Relaxed crystal structures

PdSnS (P213), relaxed in r2SCAN:
{"group": "P2_13", "cell": {"a": 6.172}, "sites": [["Pd", "4a", 0.0109, 0.0109, 0.0109], ["Sn", "4a", 0.3845, 0.3845, 0.3845], ["S", "4a", 0.6215, 0.6215, 0.6215]]}

Cu2SnSe2S (Cmc21), relaxed in r2SCAN:
{"group": "Cmc2_1", "cell": {"a": 11.882, "b": 6.837, "c": 6.547}, "sites": [["Cu", "8b", 0.159, 0.1734, 0], ["Sn", "4a", 0, 0.3231, 0.5046], ["Se", "8b", 0.1769, 0.1563, 0.6335], ["S", "4a", 0, 0.3218, 0.115]]}

RhSnS (P21/c), relaxed in r2SCAN:
{"group": "P2_1/c", "cell": {"a": 6.234, "b": 6.208, "c": 6.264, "beta": 111.93}, "sites": [["Rh", "4e", 0.2024, 0.0128, 0.1945], ["Sn", "4e", 0.3516, 0.6319, 0.1272], ["S", "4e", 0.1499, 0.1313, 0.8186]]}

Ag2SnTe2S (Cmc21), relaxed in r2SCAN:
{"group": "Cmc2_1", "cell": {"a": 13.447, "b": 7.563, "c": 7.122}, "sites": [["Ag", "8b", 0.146, 0.1734, 0], ["Sn", "4a", 0, 0.344, 0.4966], ["Te", "8b", 0.1683, 0.1774, 0.6133], ["S", "4a", 0, 0.3501, 0.1359]]}

Na4Sn3S8 (C2/c), relaxed in r2SCAN:
{"group": "C2/c", "cell": {"a": 11.438, "b": 7.233, "c": 17.814, "beta": 95.24}, "sites": [["Na", "8f", 0.1436, 0.1217, 0.1624], ["Na", "8f", 0.22, 0.1511, 0.3714], ["Sn", "4e", 0, 0.5885, 0.25], ["Sn", "8f", 0.1018, 0.332, 0.9679], ["S", "8f", 0.0261, 0.1737, 0.8503], ["S", "8f", 0.0165, 0.3488, 0.4266], ["S", "8f", 0.1805, 0.4292, 0.2524], ["S", "8f", 0.2044, 0.0267, 0.0164]]}

Ba2Sn3S8 (C2/m), relaxed in r2SCAN:
{"group": "C2/m", "cell": {"a": 15.023, "b": 7.679, "c": 6.61, "beta": 108.49}, "sites": [["Ba", "4i", 0.2686, 0, 0.831], ["Sn", "2a", 0, 0, 0], ["Sn", "4h", 0, 0.2597, 0.5], ["S", "4i", 0.0995, 0, 0.4008], ["S", "4i", 0.3874, 0, 0.5229], ["S", "8j", 0.0977, 0.2294, 0.8908]]}

Ag2SnTe2S (Cc), relaxed in r2SCAN:
{"group": "Cc", "cell": {"a": 7.552, "b": 13.474, "c": 7.424, "beta": 107.84}, "sites": [["Sn", "4a", 0, 0.0785, 0], ["Ag", "4a", 0.0053, 0.4089, -0.0119], ["Ag", "4a", 0.9808, 0.7795, 0.0114], ["Te", "4a", 0.3802, 0.0884, 0.0942], ["S", "4a", 0.3694, 0.4336, 0.1382], ["Te", "4a", 0.3653, 0.7454, 0.1226]]}

Ag2SnSe2S (Cmc21), relaxed in r2SCAN:
{"group": "Cmc2_1", "cell": {"a": 12.664, "b": 7.352, "c": 6.856}, "sites": [["Ag", "8b", 0.1504, 0.1622, 0], ["Sn", "4a", 0, 0.3332, 0.5176], ["Se", "8b", 0.1673, 0.1788, 0.6175], ["S", "4a", 0, 0.3501, 0.1488]]}

Cu2SnSe2S (Cc), relaxed in r2SCAN:
{"group": "Cc", "cell": {"a": 6.866, "b": 11.91, "c": 6.898, "beta": 109.76}, "sites": [["Sn", "4a", 0, 0.0924, 0], ["Cu", "4a", -0.0412, 0.4275, -0.036], ["Cu", "4a", -0.0198, 0.737, -0.013], ["S", "4a", 0.3767, 0.0818, 0.1146], ["Se", "4a", 0.3412, 0.4071, 0.0942], ["Se", "4a", 0.3495, 0.7646, 0.1157]]}

Ag2SnTe2S (Cc), relaxed in r2SCAN:
{"group": "Cc", "cell": {"a": 7.5, "b": 13.313, "c": 7.676, "beta": 108.35}, "sites": [["Sn", "4a", 0, 0.0865, 0], ["Ag", "4a", 0.9286, 0.425, 0.935], ["Ag", "4a", 0.9717, 0.737, 0.9973], ["S", "4a", 0.3382, 0.078, 0.0891], ["Te", "4a", 0.3383, 0.4158, 0.1104], ["Te", "4a", 0.3584, 0.7546, 0.1135]]}

Ag2SnTe2S (Cc), relaxed in r2SCAN:
{"group": "Cc", "cell": {"a": 7.591, "b": 13.201, "c": 7.601, "beta": 108.02}, "sites": [["Sn", "4a", 0, 0.0906, 0], ["Ag", "4a", -0.0454, 0.3981, -0.0119], ["Ag", "4a", 0.0182, 0.7503, 0.955], ["Te", "4a", 0.3779, 0.0867, 0.1069], ["Te", "4a", 0.3557, 0.4102, 0.1075], ["S", "4a", 0.3668, 0.7345, 0.1082]]}
